Relaxed structures from a DFT study of these cases:
- MoO2Cl2 adsorbed on a full inhibitor layer of methanesulfonic acid (bound by MeSO3H + OH* → CH3SO3* + H2O; 3.6 per nm²), less one molecule per cell, on amorphous Al2O3 with 7.2 OH per nm²
- the reaction O-H* + MoO2Cl2 → O-MoO2Cl* + HCl at a full inhibitor layer of methanesulfonic acid (bound by MeSO3H + OH* → CH3SO3* + H2O; 3.6 per nm²), less one molecule per cell, on amorphous Al2O3 with 7.2 OH per nm²
- the reaction [CH3O3S]* + MoO2Cl2 → Cl* + [CH3O3S]MoO2Cl at a full inhibitor layer of methanesulfonic acid (bound by MeSO3H + OH* → CH3SO3* + H2O; 3.6 per nm²), less one molecule per cell, on amorphous Al2O3 with 7.2 OH per nm²
- the reaction O-H* + MoO2Cl2 → O-MoO2Cl* + HCl at a full inhibitor layer of methanesulfonic acid (bound by MeSO3H + OH* → CH3SO3* + H2O; 3.6 per nm²) on amorphous Al2O3 with 7.2 OH per nm²
- the reaction [CH3O3S]* + MoO2Cl2 → Cl* + [CH3O3S]MoO2Cl at a full inhibitor layer of methanesulfonic acid (bound by MeSO3H + OH* → CH3SO3* + H2O; 3.6 per nm²) on amorphous Al2O3 with 7.2 OH per nm²
- MoO2Cl2 adsorbed on a full inhibitor layer of methanesulfonic acid (bound by MeSO3H + OH* → CH3SO3* + H2O; 3.6 per nm²) on amorphous Al2O3 with 7.2 OH per nm²

They can include metastable forms and reference structures, such as a clean host or a free molecule. Learned potentials proposed many of the starting structures, and made any amorphous part.

A slab (Al36C4Cl2H22MoO71S4), relaxed in r2SCAN+rVV10 with the first 52 atoms held:
140
Lattice="10.3634 0 0 -0.0736 10.699 0 0 0 30" pbc="T T F"
H 0.559 4.656 6
H 9.607 0.713 6.199
H 5.632 10.403 6.731
O 0.467 5.129 6.829
O 9.748 10.666 6.761
H 9.216 6.821 7.071
O 5.081 10.394 7.52
H 5.85 3.325 7.611
H 1.074 0.032 7.696
O 8.667 6.339 7.703
O 9.895 2.857 7.856
O 7.309 9.059 7.923
O 7.394 1.112 8.008
O 5.21 2.731 8.013
O 2.407 3.369 8.13
Al 9.449 4.684 8.081
Al 1.776 5.05 8.104
O 2.843 6.349 8.106
Al 8.641 10.293 8.097
O 1.708 0.529 8.281
Al 1.059 2.227 8.485
Al 5.694 1.061 8.626
O 7.882 4.029 8.639
O 9.609 8.793 8.656
Al 8.473 2.212 8.85
Al 5.698 9.097 8.78
Al 8.071 7.672 8.858
O 3.776 9.044 9.201
Al 3.864 3.176 9.336
O 0.419 4.942 9.326
O 9.387 0.712 9.424
Al 3.141 7.388 9.432
O 4.031 1.361 9.509
O 6.329 7.542 9.528
Al 2.936 10.63 9.5
O 5.972 10.427 9.972
Al 6.879 4.149 10.114
O 0.801 2.328 10.245
O 5.134 4.168 10.174
Al 10.305 8.272 10.16
O 1.593 7.613 10.329
O 9.011 7.104 10.36
O 7.605 2.534 10.503
O 2.728 4.054 10.619
Al 0.226 0.58 10.739
O 4.096 6.629 10.674
Al 0.954 4.024 10.781
O 1.936 10.629 10.955
O 7.274 5.504 11.122
Al 5.875 6.843 11.183
O 9.971 9.604 11.252
Al 4.009 4.947 11.604
Al 5.909 10.097 11.643
Al 8.886 5.929 11.705
O 10.045 4.551 11.926
Al 8.057 1.853 12.079
Al 2.008 7.26 12.071
O 9.744 1.281 12.211
O 6.402 8.44 12.197
O 2.446 5.613 12.542
O 6.882 0.607 12.554
O 5.208 6.002 12.647
O 4.427 10.535 12.558
O 4.51 3.597 12.74
O 0.339 7.471 12.697
Al 2.575 10.436 12.682
Al 10.117 9.153 12.915
O 2.787 8.534 13.103
O 7.692 3.179 13.156
O 2.341 1.466 13.328
O 8.625 5.994 13.478
O 0.939 10.244 13.532
Al 0.404 1.248 13.733
Al 6.066 3.456 13.73
Al 3.591 2.552 13.801
Al 9.544 4.368 13.822
Al 7.092 8.42 13.904
Al 5.575 0.381 13.952
O 8.841 8.635 13.98
O 0.048 2.884 14.309
Al 2.184 5.261 14.255
O 5.202 2.012 14.429
Al 5.098 6.145 14.379
Al 9.887 7.007 14.441
O 0.516 5.483 14.545
O 6.677 9.976 14.724
O 3.376 6.484 14.834
Al 2.628 8.084 14.838
O 2.829 3.741 14.876
O 5.99 4.72 14.921
O 6.409 7.175 14.909
O 9.514 0.752 15.005
O 4.042 10.475 15.068
O 0.911 7.993 15.27
O 8.583 4.172 15.413
Al 7.483 5.584 15.599
Al 8.024 10.677 15.641
Al 9.172 2.508 15.651
H 2.43 3.506 15.777
O 8.852 6.77 15.917
O 7.595 1.622 16.138
H 0.671 8.553 16.05
O 3.226 8.752 16.408
S 3.958 10.061 16.509
H 6.823 1.964 16.628
H 2.014 0.525 16.76
H 9.001 7.056 16.832
H 0.046 5.252 17.096
O 8.261 9.647 17.058
O 10.038 2.462 17.229
O 1.972 3.272 17.21
O 5.196 9.988 17.206
C 2.964 0.492 17.29
H 3.468 1.457 17.28
O 4.626 5.964 17.259
O 0.316 9.565 17.343
O 7.024 5.513 17.384
O 5.604 2.563 17.686
S 0.738 3.219 17.996
S 9.406 9.302 17.996
C 0.156 4.872 18.111
S 5.759 5.827 18.134
H 6.244 8.108 18.156
H 2.807 0.159 18.316
O 9.221 7.944 18.453
H 9.562 4.878 18.63
H 0.906 5.436 18.664
C 6.079 7.358 18.928
H 9.463 0.732 18.969
O 5.598 4.858 19.227
O 0.875 2.636 19.297
C 9.219 10.419 19.336
Mo 5.799 2.585 19.378
H 5.202 7.609 19.522
H 6.962 7.241 19.553
H 8.208 10.31 19.728
O 6.021 0.959 19.758
Cl 7.895 3.22 20.048
H 9.964 10.16 20.087
Cl 3.843 2.882 20.479

A slab (Al36C4Cl2H22MoO71S4), relaxed in r2SCAN+rVV10 with the first 52 atoms held:
140
Lattice="10.3634 0 0 -0.0736 10.699 0 0 0 30" pbc="T T F"
H 0.559 4.656 6
H 9.607 0.713 6.199
H 5.632 10.403 6.731
O 0.467 5.129 6.829
O 9.748 10.666 6.761
H 9.216 6.821 7.071
O 5.081 10.394 7.52
H 5.85 3.325 7.611
H 1.074 0.032 7.696
O 8.667 6.339 7.703
O 9.895 2.857 7.856
O 7.309 9.059 7.923
O 7.394 1.112 8.008
O 5.21 2.731 8.013
O 2.407 3.369 8.13
Al 9.449 4.684 8.081
Al 1.776 5.05 8.104
O 2.843 6.349 8.106
Al 8.641 10.293 8.097
O 1.708 0.529 8.281
Al 1.059 2.227 8.485
Al 5.694 1.061 8.626
O 7.882 4.029 8.639
O 9.609 8.793 8.656
Al 8.473 2.212 8.85
Al 5.698 9.097 8.78
Al 8.071 7.672 8.858
O 3.776 9.044 9.201
Al 3.864 3.176 9.336
O 0.419 4.942 9.326
O 9.387 0.712 9.424
Al 3.141 7.388 9.432
O 4.031 1.361 9.509
O 6.329 7.542 9.528
Al 2.936 10.63 9.5
O 5.972 10.427 9.972
Al 6.879 4.149 10.114
O 0.801 2.328 10.245
O 5.134 4.168 10.174
Al 10.305 8.272 10.16
O 1.593 7.613 10.329
O 9.011 7.104 10.36
O 7.605 2.534 10.503
O 2.728 4.054 10.619
Al 0.226 0.58 10.739
O 4.096 6.629 10.674
Al 0.954 4.024 10.781
O 1.936 10.629 10.955
O 7.274 5.504 11.122
Al 5.875 6.843 11.183
O 9.971 9.604 11.252
Al 4.009 4.947 11.604
Al 5.905 10.094 11.64
Al 8.886 5.929 11.711
O 10.049 4.553 11.931
Al 8.053 1.849 12.079
Al 2.007 7.26 12.07
O 9.742 1.281 12.21
O 6.4 8.442 12.201
O 2.455 5.618 12.549
O 6.878 0.602 12.553
O 5.211 6.002 12.642
O 4.423 10.535 12.552
O 4.51 3.597 12.74
O 0.335 7.468 12.692
Al 2.571 10.438 12.683
Al 10.113 9.152 12.914
O 2.784 8.535 13.102
O 7.687 3.17 13.159
O 2.337 1.465 13.323
O 8.623 5.983 13.492
O 0.932 10.244 13.537
Al 0.392 1.244 13.736
Al 6.064 3.449 13.73
Al 3.586 2.551 13.797
Al 9.569 4.366 13.828
Al 5.569 0.382 13.945
Al 7.093 8.433 13.906
O 8.84 8.627 13.974
O 0.06 2.878 14.32
Al 2.197 5.269 14.264
O 5.195 2.009 14.429
Al 5.107 6.146 14.369
Al 9.899 7.009 14.439
O 0.527 5.487 14.54
O 6.67 9.984 14.734
O 3.393 6.492 14.843
Al 2.637 8.091 14.839
O 2.833 3.742 14.874
O 6.003 4.725 14.909
O 6.413 7.18 14.906
O 9.477 0.759 14.998
O 4.018 10.47 15.048
O 0.921 7.994 15.263
O 8.599 4.173 15.412
Al 7.509 5.594 15.552
Al 8.069 0.002 15.674
Al 9.171 2.51 15.659
H 2.415 3.511 15.765
O 8.867 6.774 15.914
H 0.675 8.554 16.042
O 7.578 1.648 16.172
O 3.225 8.761 16.417
S 3.945 10.08 16.496
H 6.836 1.998 16.699
H 1.998 0.534 16.752
H 9.013 7.059 16.831
O 8.251 9.677 17.094
O 10.03 2.424 17.239
O 1.918 3.364 17.195
O 5.193 10.021 17.177
C 2.953 0.516 17.275
H 3.454 1.483 17.256
O 7.045 5.515 17.347
O 4.618 5.823 17.305
O 0.312 9.565 17.312
H 10.217 5.207 17.426
O 5.531 2.561 17.779
S 0.741 3.14 18.033
H 6.166 8.101 18.045
S 9.418 9.301 17.994
S 5.799 5.805 18.118
H 2.807 0.193 18.305
C 0.063 4.723 18.38
O 9.23 7.935 18.428
C 6.054 7.377 18.85
H 0.81 5.278 18.945
H 9.526 0.705 19.017
H 9.514 4.592 18.959
O 0.986 2.415 19.242
O 5.759 4.884 19.28
C 9.29 10.384 19.364
Mo 5.598 2.741 19.478
H 6.954 7.329 19.459
H 5.176 7.608 19.45
H 8.298 10.269 19.798
Cl 5.746 0.529 20.109
O 4.065 3.035 20.086
H 10.066 10.104 20.074
Cl 7.64 3.129 20.535

A slab (Al36C4H22O69S4), relaxed in r2SCAN+rVV10 with the first 52 atoms held:
135
Lattice="10.3634 0 0 -0.0736 10.699 0 0 0 27.5" pbc="T T F"
H 0.559 4.656 6
H 9.607 0.713 6.199
H 5.632 10.403 6.731
O 0.467 5.129 6.829
O 9.748 10.666 6.761
H 9.216 6.821 7.071
O 5.081 10.394 7.52
H 5.85 3.325 7.611
H 1.074 0.032 7.696
O 8.667 6.339 7.703
O 9.895 2.857 7.856
O 7.309 9.059 7.923
O 7.394 1.112 8.008
O 5.21 2.731 8.013
O 2.407 3.369 8.13
Al 9.449 4.684 8.081
Al 1.776 5.05 8.104
O 2.843 6.349 8.106
Al 8.641 10.293 8.097
O 1.708 0.529 8.281
Al 1.059 2.227 8.485
Al 5.694 1.061 8.626
O 7.882 4.029 8.639
O 9.609 8.793 8.656
Al 8.473 2.212 8.85
Al 5.698 9.097 8.78
Al 8.071 7.672 8.858
O 3.776 9.044 9.201
Al 3.864 3.176 9.336
O 0.419 4.942 9.326
O 9.387 0.712 9.424
Al 3.141 7.388 9.432
O 4.031 1.361 9.509
O 6.329 7.542 9.528
Al 2.936 10.63 9.5
O 5.972 10.427 9.972
Al 6.879 4.149 10.114
O 0.801 2.328 10.245
O 5.134 4.168 10.174
Al 10.305 8.272 10.16
O 1.593 7.613 10.329
O 9.011 7.104 10.36
O 7.605 2.534 10.503
O 2.728 4.054 10.619
Al 0.226 0.58 10.739
O 4.096 6.629 10.674
Al 0.954 4.024 10.781
O 1.936 10.629 10.955
O 7.274 5.504 11.122
Al 5.875 6.843 11.183
O 9.971 9.604 11.252
Al 4.009 4.947 11.604
Al 5.902 10.094 11.642
Al 8.887 5.93 11.709
O 10.052 4.552 11.931
Al 8.055 1.845 12.076
Al 2.007 7.26 12.073
O 9.744 1.28 12.214
O 6.4 8.444 12.207
O 6.876 0.602 12.551
O 2.458 5.618 12.555
O 5.207 5.999 12.634
O 4.422 10.531 12.564
O 4.51 3.588 12.729
O 0.339 7.465 12.694
Al 2.569 10.434 12.684
Al 10.113 9.145 12.914
O 2.781 8.535 13.11
O 7.691 3.166 13.155
O 2.341 1.455 13.34
O 8.63 5.984 13.485
O 0.927 10.241 13.54
Al 0.391 1.243 13.742
Al 6.064 3.443 13.716
Al 3.589 2.549 13.795
Al 9.564 4.367 13.823
Al 7.096 8.437 13.917
Al 5.577 0.379 13.952
O 8.844 8.615 13.977
O 0.066 2.882 14.322
Al 2.197 5.273 14.269
O 5.196 2.006 14.428
Al 5.106 6.153 14.356
Al 9.88 7.006 14.45
O 0.526 5.49 14.553
O 6.695 9.999 14.739
Al 2.629 8.091 14.848
O 2.84 3.746 14.87
O 5.998 4.726 14.881
O 3.396 6.495 14.856
O 6.403 7.183 14.902
O 9.482 0.769 15.014
O 4.085 10.433 15.089
O 0.91 7.989 15.275
O 8.598 4.174 15.401
Al 7.484 5.577 15.588
Al 8.064 0.033 15.696
Al 9.177 2.519 15.661
H 2.455 3.51 15.772
O 8.84 6.759 15.935
H 0.676 8.567 16.042
O 7.589 1.676 16.203
O 3.192 8.761 16.433
S 3.999 10.026 16.531
H 6.894 2.14 16.715
H 2.142 0.631 16.77
H 8.962 7.087 16.84
H 0.031 5.246 17.082
O 8.28 9.689 17.093
O 1.965 3.244 17.199
O 5.232 9.885 17.226
C 3.076 0.521 17.317
H 3.647 1.45 17.336
O 10.018 2.473 17.265
O 6.935 5.415 17.332
O 0.341 9.6 17.331
O 4.495 5.266 17.373
O 5.853 3.228 17.616
S 5.716 4.663 17.836
S 0.745 3.224 17.999
S 9.44 9.319 17.994
C 0.174 4.883 18.099
H 2.873 0.179 18.33
O 9.26 7.957 18.436
H 9.595 4.905 18.643
H 0.938 5.46 18.616
H 9.508 0.73 19.009
O 0.897 2.667 19.313
C 9.291 10.409 19.362
C 5.836 4.923 19.579
H 5.807 5.994 19.764
H 8.303 10.267 19.795
H 6.768 4.491 19.937
H 4.982 4.428 20.036
H 10.069 10.145 20.076

A slab (Al36C4H22O69S4), relaxed in r2SCAN+rVV10 with the first 52 atoms held:
135
Lattice="10.3634 0 0 -0.0736 10.699 0 0 0 27.5" pbc="T T F"
H 0.559 4.656 6
H 9.607 0.713 6.199
H 5.632 10.403 6.731
O 0.467 5.129 6.829
O 9.748 10.666 6.761
H 9.216 6.821 7.071
O 5.081 10.394 7.52
H 5.85 3.325 7.611
H 1.074 0.032 7.696
O 8.667 6.339 7.703
O 9.895 2.857 7.856
O 7.309 9.059 7.923
O 7.394 1.112 8.008
O 5.21 2.731 8.013
O 2.407 3.369 8.13
Al 9.449 4.684 8.081
Al 1.776 5.05 8.104
O 2.843 6.349 8.106
Al 8.641 10.293 8.097
O 1.708 0.529 8.281
Al 1.059 2.227 8.485
Al 5.694 1.061 8.626
O 7.882 4.029 8.639
O 9.609 8.793 8.656
Al 8.473 2.212 8.85
Al 5.698 9.097 8.78
Al 8.071 7.672 8.858
O 3.776 9.044 9.201
Al 3.864 3.176 9.336
O 0.419 4.942 9.326
O 9.387 0.712 9.424
Al 3.141 7.388 9.432
O 4.031 1.361 9.509
O 6.329 7.542 9.528
Al 2.936 10.63 9.5
O 5.972 10.427 9.972
Al 6.879 4.149 10.114
O 0.801 2.328 10.245
O 5.134 4.168 10.174
Al 10.305 8.272 10.16
O 1.593 7.613 10.329
O 9.011 7.104 10.36
O 7.605 2.534 10.503
O 2.728 4.054 10.619
Al 0.226 0.58 10.739
O 4.096 6.629 10.674
Al 0.954 4.024 10.781
O 1.936 10.629 10.955
O 7.274 5.504 11.122
Al 5.875 6.843 11.183
O 9.971 9.604 11.252
Al 4.009 4.947 11.604
Al 5.904 10.094 11.642
Al 8.888 5.93 11.711
O 10.052 4.552 11.929
Al 8.052 1.851 12.081
Al 2.003 7.26 12.076
O 9.74 1.281 12.209
O 6.4 8.444 12.208
O 6.874 0.605 12.551
O 2.468 5.625 12.569
O 5.209 5.998 12.627
O 4.422 10.53 12.56
O 4.505 3.595 12.74
O 0.336 7.463 12.694
Al 2.571 10.432 12.686
Al 10.111 9.142 12.915
O 2.787 8.521 13.122
O 7.68 3.173 13.159
O 2.34 1.456 13.336
O 8.626 5.98 13.483
O 0.932 10.237 13.532
Al 0.392 1.241 13.733
Al 6.058 3.45 13.736
Al 3.587 2.548 13.799
Al 9.551 4.367 13.831
Al 7.093 8.441 13.923
Al 5.576 0.38 13.952
O 8.842 8.613 13.981
O 0.059 2.882 14.307
Al 2.189 5.267 14.277
Al 5.112 6.166 14.337
O 5.194 2.006 14.433
Al 9.87 6.999 14.46
O 0.519 5.486 14.554
O 6.693 10.004 14.742
O 2.831 3.737 14.88
O 5.971 4.738 14.9
O 3.403 6.48 14.899
O 6.389 7.197 14.909
Al 2.625 8.087 14.86
O 9.494 0.756 15
O 4.063 10.438 15.069
O 0.905 7.982 15.281
O 8.586 4.158 15.419
Al 7.465 5.556 15.629
Al 8.08 0.023 15.695
Al 9.2 2.506 15.667
H 2.42 3.528 15.78
O 8.825 6.745 15.939
H 0.67 8.562 16.05
O 7.632 1.658 16.23
O 3.179 8.784 16.441
S 3.957 10.072 16.521
H 2.063 0.644 16.702
H 6.927 2.131 16.733
H 8.946 7.082 16.843
O 8.284 9.652 17.069
O 10.151 2.425 17.203
O 1.941 3.573 17.229
O 5.18 9.97 17.239
C 2.997 0.574 17.258
H 3.557 1.511 17.255
O 0.342 9.592 17.326
O 5.885 3.222 17.436
H 10.084 5.217 17.427
O 6.887 5.47 17.351
H 4.142 5.341 17.843
S 0.763 3.23 18.033
S 9.441 9.302 17.988
S 6.258 4.396 18.219
H 2.791 0.264 18.281
C 10.295 4.735 18.381
O 9.274 7.939 18.428
C 4.746 5.147 18.729
H 9.37 4.516 18.915
H 9.465 0.719 18.982
H 0.597 5.349 18.986
O 1.058 2.519 19.243
H 4.984 6.07 19.253
C 9.266 10.4 19.345
O 7.082 4.148 19.369
H 4.233 4.445 19.384
H 8.277 10.246 19.773
H 10.044 10.159 20.067

A slab (Al36C4H22O69S4), relaxed in r2SCAN+rVV10 with the first 52 atoms held:
135
Lattice="10.3634 0 0 -0.0736 10.699 0 0 0 27.5" pbc="T T F"
H 0.559 4.656 6
H 9.607 0.713 6.199
H 5.632 10.403 6.731
O 0.467 5.129 6.829
O 9.748 10.666 6.761
H 9.216 6.821 7.071
O 5.081 10.394 7.52
H 5.85 3.325 7.611
H 1.074 0.032 7.696
O 8.667 6.339 7.703
O 9.895 2.857 7.856
O 7.309 9.059 7.923
O 7.394 1.112 8.008
O 5.21 2.731 8.013
O 2.407 3.369 8.13
Al 9.449 4.684 8.081
Al 1.776 5.05 8.104
O 2.843 6.349 8.106
Al 8.641 10.293 8.097
O 1.708 0.529 8.281
Al 1.059 2.227 8.485
Al 5.694 1.061 8.626
O 7.882 4.029 8.639
O 9.609 8.793 8.656
Al 8.473 2.212 8.85
Al 5.698 9.097 8.78
Al 8.071 7.672 8.858
O 3.776 9.044 9.201
Al 3.864 3.176 9.336
O 0.419 4.942 9.326
O 9.387 0.712 9.424
Al 3.141 7.388 9.432
O 4.031 1.361 9.509
O 6.329 7.542 9.528
Al 2.936 10.63 9.5
O 5.972 10.427 9.972
Al 6.879 4.149 10.114
O 0.801 2.328 10.245
O 5.134 4.168 10.174
Al 10.305 8.272 10.16
O 1.593 7.613 10.329
O 9.011 7.104 10.36
O 7.605 2.534 10.503
O 2.728 4.054 10.619
Al 0.226 0.58 10.739
O 4.096 6.629 10.674
Al 0.954 4.024 10.781
O 1.936 10.629 10.955
O 7.274 5.504 11.122
Al 5.875 6.843 11.183
O 9.971 9.604 11.252
Al 4.009 4.947 11.604
Al 5.9 10.114 11.648
Al 8.89 5.918 11.694
O 10.044 4.539 11.914
Al 8.059 1.86 12.083
Al 2.012 7.261 12.074
O 9.741 1.274 12.217
O 6.389 8.46 12.205
O 6.879 0.618 12.56
O 2.466 5.623 12.565
O 5.213 6.004 12.633
O 4.429 10.54 12.593
O 4.525 3.595 12.733
O 0.346 7.47 12.697
Al 2.575 10.439 12.689
Al 10.113 9.147 12.915
O 2.791 8.525 13.124
O 7.706 3.196 13.162
O 2.347 1.463 13.333
O 8.619 5.968 13.457
O 0.938 10.239 13.53
Al 0.4 1.242 13.741
Al 6.074 3.474 13.734
Al 3.605 2.548 13.796
Al 9.513 4.342 13.813
Al 7.084 8.465 13.908
Al 5.592 0.398 13.98
O 8.835 8.606 13.964
O 0.045 2.879 14.301
Al 2.175 5.258 14.273
Al 5.114 6.181 14.344
O 5.224 2.032 14.439
Al 9.872 6.977 14.415
O 0.497 5.464 14.53
O 6.713 10.026 14.768
O 2.843 3.736 14.862
O 5.983 4.755 14.912
O 3.397 6.471 14.89
O 6.39 7.225 14.911
Al 2.611 8.071 14.853
O 9.55 0.749 15.053
O 4.047 10.533 15.122
O 0.896 7.966 15.272
O 8.591 4.165 15.446
Al 7.475 5.556 15.648
Al 8.13 0.004 15.734
Al 9.253 2.518 15.718
H 2.459 3.587 15.793
O 8.846 6.76 15.942
H 0.66 8.251 16.192
O 7.714 1.631 16.321
H 8.551 7.595 16.331
O 3.225 8.758 16.402
S 3.906 10.095 16.545
H 1.901 0.492 16.685
H 7.04 2.097 16.862
O 8.397 9.417 16.922
O 10.291 2.535 17.183
O 1.952 3.883 17.167
C 2.807 0.464 17.291
O 5.104 10.049 17.31
H 3.271 1.447 17.378
O 6.882 5.591 17.362
O 6.063 3.288 17.594
H 9.966 5.312 17.569
H 4.115 5.281 17.681
O 0.226 8.736 17.723
S 0.855 3.382 18.012
S 9.362 9.402 18.135
H 2.574 0.074 18.281
S 6.268 4.55 18.288
C 10.272 4.788 18.475
C 4.667 5.21 18.616
O 9.56 0.006 18.702
H 8.342 7.362 18.754
H 9.404 4.45 19.042
H 0.551 5.418 19.088
H 4.788 6.187 19.078
O 1.291 2.669 19.172
C 8.507 8.326 19.236
H 4.16 4.521 19.291
O 7.017 4.505 19.513
H 7.561 8.798 19.493
H 9.132 8.214 20.12

A slab (Al36C4Cl2H22MoO71S4), relaxed in r2SCAN+rVV10 with the first 52 atoms held:
140
Lattice="10.3634 0 0 -0.0736 10.699 0 0 0 30" pbc="T T F"
H 0.559 4.656 6
H 9.607 0.713 6.199
H 5.632 10.403 6.731
O 0.467 5.129 6.829
O 9.748 10.666 6.761
H 9.216 6.821 7.071
O 5.081 10.394 7.52
H 5.85 3.325 7.611
H 1.074 0.032 7.696
O 8.667 6.339 7.703
O 9.895 2.857 7.856
O 7.309 9.059 7.923
O 7.394 1.112 8.008
O 5.21 2.731 8.013
O 2.407 3.369 8.13
Al 9.449 4.684 8.081
Al 1.776 5.05 8.104
O 2.843 6.349 8.106
Al 8.641 10.293 8.097
O 1.708 0.529 8.281
Al 1.059 2.227 8.485
Al 5.694 1.061 8.626
O 7.882 4.029 8.639
O 9.609 8.793 8.656
Al 8.473 2.212 8.85
Al 5.698 9.097 8.78
Al 8.071 7.672 8.858
O 3.776 9.044 9.201
Al 3.864 3.176 9.336
O 0.419 4.942 9.326
O 9.387 0.712 9.424
Al 3.141 7.388 9.432
O 4.031 1.361 9.509
O 6.329 7.542 9.528
Al 2.936 10.63 9.5
O 5.972 10.427 9.972
Al 6.879 4.149 10.114
O 0.801 2.328 10.245
O 5.134 4.168 10.174
Al 10.305 8.272 10.16
O 1.593 7.613 10.329
O 9.011 7.104 10.36
O 7.605 2.534 10.503
O 2.728 4.054 10.619
Al 0.226 0.58 10.739
O 4.096 6.629 10.674
Al 0.954 4.024 10.781
O 1.936 10.629 10.955
O 7.274 5.504 11.122
Al 5.875 6.843 11.183
O 9.971 9.604 11.252
Al 4.009 4.947 11.604
Al 8.888 5.918 11.701
Al 5.884 10.131 11.66
O 10.038 4.535 11.913
Al 8.055 1.851 12.089
Al 2.006 7.243 12.051
O 9.742 1.28 12.221
O 6.378 8.482 12.216
O 2.457 5.61 12.547
O 6.885 0.604 12.585
O 5.216 5.991 12.623
O 4.429 10.548 12.639
O 4.532 3.589 12.731
O 0.332 7.45 12.662
Al 2.569 10.447 12.693
Al 10.124 9.146 12.91
O 2.779 8.521 13.076
O 7.711 3.196 13.162
O 2.349 1.463 13.333
O 8.602 5.938 13.475
O 0.93 10.248 13.543
Al 6.08 3.48 13.737
Al 0.383 1.251 13.758
Al 3.626 2.525 13.792
Al 9.511 4.313 13.815
Al 7.101 8.528 13.917
O 8.842 8.596 13.929
Al 5.605 0.386 14.045
O 0.06 2.883 14.333
Al 2.177 5.227 14.253
Al 5.121 6.183 14.332
O 5.248 2.035 14.444
Al 9.892 6.969 14.373
O 0.503 5.444 14.506
O 3.402 6.443 14.847
O 6.415 7.234 14.846
Al 2.6 8.032 14.784
O 2.87 3.721 14.853
O 5.994 4.764 14.924
O 6.769 10.072 14.859
O 9.503 0.801 15.069
O 0.893 7.953 15.196
O 4.079 10.521 15.204
O 8.571 4.163 15.448
Al 7.52 5.638 15.525
Al 9.263 2.547 15.799
H 2.554 3.591 15.803
Al 8.176 0.03 15.889
O 8.915 6.768 15.893
H 0.692 8.153 16.152
O 3.161 8.665 16.327
H 8.663 7.571 16.369
S 3.884 9.96 16.582
H 1.858 0.273 16.743
O 7.872 1.613 16.712
O 8.56 9.372 16.967
O 0.044 2.687 17.183
O 2.133 3.938 17.212
O 6.887 6.007 17.228
C 2.747 0.25 17.374
O 5.052 9.738 17.352
H 3.16 1.239 17.548
O 5.211 1.829 17.474
H 4.578 4.464 17.481
H 10.103 5.449 17.477
O 0.31 8.424 17.688
S 0.972 3.527 18.002
O 7.225 3.832 18.118
S 9.634 9.366 18.087
Mo 6.667 1.793 18.328
H 2.431 10.462 18.318
O 10.136 0.006 18.36
C 0.084 4.985 18.404
C 4.853 4.993 18.391
S 6.602 5.157 18.416
H 4.458 6.009 18.383
O 6.93 0.198 18.797
H 0.769 5.645 18.934
H 9.609 4.705 19.042
O 1.328 2.817 19.208
H 8.414 7.683 19.181
H 4.525 4.446 19.27
C 8.814 8.656 19.464
O 7.051 5.749 19.635
H 8.022 9.333 19.772
H 10.209 2.196 19.891
H 9.57 8.55 20.242
Cl 8.989 2.159 20.385
Cl 5.835 2.476 20.402
